Relaxed structures: In0.75Al0.1875Ga0.0625As/In0.5Al0.5As0.75Sb0.25 on In0.875Al0.125As(001)

Each layer is strained to the substrate's lattice, and an alloy is one quasirandom cell.

Bulk In0.75Al0.1875Ga0.0625As, strained in its (001) plane (3 Al, 16 As, 1 Ga and 12 In atoms), relaxed in r2SCAN+rVV10:
32
Lattice="8.5334 0 0 0 8.5334 0 0 0 11.8296" pbc="T T T"
In 4.283 4.288 0.712
In 8.517 4.289 0.702
Al 4.285 8.515 0.721
In 8.518 8.512 0.706
As 2.243 8.521 2.127
As 6.291 0 2.155
As 2.141 4.274 2.214
As 6.393 4.266 2.243
In 2.195 2.112 3.724
In 6.345 2.113 3.73
In 2.193 6.418 3.717
In 6.341 6.42 3.725
As 0.001 6.409 5.148
As 8.528 2.125 5.177
As 4.266 6.403 5.35
As 4.282 2.132 5.376
Ga 4.281 4.285 6.696
In 8.51 4.284 6.683
Al 4.284 8.517 6.688
In 8.511 8.518 6.679
As 2.231 -0.001 8.042
As 2.236 4.268 8.077
As 6.296 8.433 8.131
As 6.289 4.364 8.164
In 2.192 2.115 9.585
In 6.345 2.116 9.582
In 2.186 6.419 9.589
Al 6.344 6.42 9.584
As 8.432 6.401 10.942
As 0.002 2.134 11.031
As 4.368 6.503 11.091
As 4.27 2.032 11.182

Bulk In0.5Al0.5As0.75Sb0.25, strained in its (001) plane (8 Al, 12 As, 8 In and 4 Sb atoms), relaxed in r2SCAN+rVV10:
32
Lattice="8.5334 0 0 0 8.5334 0 0 0 11.8698" pbc="T T T"
In 4.212 8.498 0.745
In 0.086 0.053 0.821
Al 4.264 4.284 0.827
In 8.524 4.233 0.908
As 2.256 4.368 2.266
As 6.269 4.257 2.355
As 2.165 8.43 2.378
Sb 6.395 0.015 2.464
In 2.179 2.166 3.73
Al 2.167 6.361 3.722
Al 6.366 6.268 3.826
Al 6.355 2.271 3.852
As 0.04 6.272 5.054
As 8.469 2.251 5.16
As 4.224 6.381 5.166
As 4.33 2.151 5.265
Al 0.089 4.291 6.544
Al 4.185 4.276 6.541
Al 4.199 8.524 6.52
In 0.039 8.498 6.55
As 2.147 4.245 7.904
As 2.249 0.026 8.007
Sb 6.392 4.342 8.02
Sb 6.272 8.463 8.146
In 2.255 6.356 9.47
In 2.181 2.186 9.566
Al 6.245 6.354 9.693
In 6.378 2.18 9.771
Sb 8.489 6.387 11.038
As 0.071 2.166 11.165
As 4.297 6.261 11.171
As 4.214 2.253 11.272

A superlattice of the two layers (16 Al, 43 As, 1 Ga, 31 In and 5 Sb atoms), relaxed in r2SCAN:
96
Lattice="8.5334 0 0 0 8.5334 0 0 0 35.5567" pbc="T T T"
In 8.519 8.517 0.637
In 0.012 4.287 0.713
In 4.263 4.296 0.693
Al 4.287 8.515 0.66
As 2.245 0.008 2.072
As 6.294 8.516 2.098
As 2.153 4.26 2.228
As 6.388 4.283 2.211
In 2.2 2.1 3.715
In 6.343 2.11 3.679
In 2.198 6.434 3.681
In 6.342 6.425 3.702
As 8.519 2.121 5.148
As 0.006 6.417 5.12
As 4.265 6.41 5.324
As 4.294 2.126 5.351
Ga 4.282 4.285 6.672
In 8.51 4.286 6.652
Al 4.286 8.517 6.666
In 8.508 8.519 6.658
As 2.233 0 8.017
As 2.236 4.267 8.056
As 6.289 4.366 8.142
As 6.294 8.432 8.108
In 2.196 2.111 9.565
In 6.343 2.112 9.558
In 2.189 6.422 9.568
Al 6.341 6.424 9.561
As 8.428 6.413 10.913
As 0 2.121 11.001
As 4.373 6.51 11.075
As 4.272 2.027 11.169
In 4.293 4.29 12.519
In 8.506 4.288 12.475
Al 4.284 8.514 12.55
In 8.516 8.512 12.528
As 6.291 0.003 13.993
As 2.123 4.284 13.974
As 6.411 4.26 14.045
As 2.24 8.511 13.961
In 2.172 2.147 15.5
In 2.163 6.383 15.532
In 6.371 6.405 15.54
In 6.362 2.124 15.565
As 0.022 2.136 17.022
As 8.532 6.401 17.01
As 4.243 2.241 17.143
As 4.269 6.279 17.114
In 0.064 8.526 18.524
In 4.215 8.512 18.53
Al 4.271 4.279 18.573
In 8.509 4.28 18.568
As 2.231 4.362 19.968
As 6.284 4.265 20.075
As 2.134 8.428 20.107
Sb 6.409 0.004 20.214
In 2.151 2.167 21.449
Al 2.158 6.353 21.439
Al 6.369 2.276 21.571
Al 6.367 6.26 21.563
As 0.04 6.266 22.785
As 8.462 2.252 22.9
As 4.216 6.375 22.884
As 4.324 2.152 22.964
Al 4.197 8.525 24.233
Al 0.089 4.291 24.273
Al 4.182 4.27 24.254
In 0.036 8.494 24.28
As 2.151 4.243 25.62
As 2.252 0.027 25.727
Sb 6.387 4.341 25.737
Sb 6.265 8.461 25.87
In 2.258 6.352 27.186
In 2.183 2.19 27.285
Al 6.242 6.347 27.414
In 6.378 2.185 27.495
Sb 8.491 6.375 28.755
As 0.076 2.178 28.885
As 4.293 6.251 28.89
As 4.211 2.265 28.995
In 4.209 8.497 30.312
In 0.097 0.053 30.389
Al 4.262 4.286 30.438
In 0.001 4.236 30.52
As 2.264 4.371 31.906
As 2.17 8.426 31.95
Sb 6.398 0.017 32.005
As 6.271 4.259 31.965
In 2.196 2.137 33.34
Al 2.175 6.392 33.342
Al 6.351 2.242 33.429
Al 6.372 6.3 33.4
As 0.02 6.362 34.639
As 8.459 2.172 34.716
As 4.259 6.484 34.747
As 4.355 2.057 34.86
